Relaxed point defects in Ba4AgSbHgGe (P4/mmm)

Each is one defect in a periodic cell, named by the atoms that it adds and removes. Nearby atoms may have rearranged, and its site needn't be the most stable one. Unless it was free, the lattice is the bulk crystal's, which may come from another functional.

One Ag vacancy (Ag5Ba24Ge6Hg6Sb6), relaxed in r2SCAN:
47
Lattice="-5.8382 11.6764 0 -11.6764 5.8382 -8.2831 -11.6764 5.8382 8.2831" pbc="T T T"
Ba -11.678 8.815 -6.152
Ba -14.596 11.676 -6.247
Ba -17.513 14.538 -6.152
Ge -11.676 5.838 -4.208
Hg -14.61 8.77 -4.126
Hg -8.757 8.757 -4.142
Ge -17.497 11.656 -4.146
Ge -11.694 11.697 -4.146
Hg -14.581 14.583 -4.126
Ba -5.829 2.942 -2.052
Ba -8.778 5.845 -2.059
Ba -11.671 8.752 -2.054
Ba -20.362 11.671 -2.12
Ba -14.596 11.676 -2.067
Ba -8.829 11.681 -2.12
Ba -17.52 14.6 -2.054
Ba -20.413 17.508 -2.059
Ba -23.362 20.41 -2.052
Sb -2.858 2.864 0
Ag -11.676 5.838 0
Ag -5.852 5.852 0
Sb -14.59 8.749 0
Sb -8.705 8.805 0
Ag -17.506 11.672 0
Ag -11.685 11.681 0
Sb -20.486 14.547 0
Sb -14.601 14.604 0
Ag -23.339 17.5 0
Sb -26.333 20.489 0
Ba -5.829 2.942 2.052
Ba -8.778 5.845 2.059
Ba -11.671 8.752 2.054
Ba -20.362 11.671 2.12
Ba -14.596 11.676 2.067
Ba -8.829 11.681 2.12
Ba -17.52 14.6 2.054
Ba -20.413 17.508 2.059
Ba -23.362 20.41 2.052
Hg -14.61 8.77 4.126
Hg -8.757 8.757 4.142
Ge -17.497 11.656 4.146
Ge -11.694 11.697 4.146
Hg -14.581 14.583 4.126
Ge -11.676 5.838 4.208
Ba -11.678 8.815 6.152
Ba -14.596 11.676 6.247
Ba -17.513 14.538 6.152
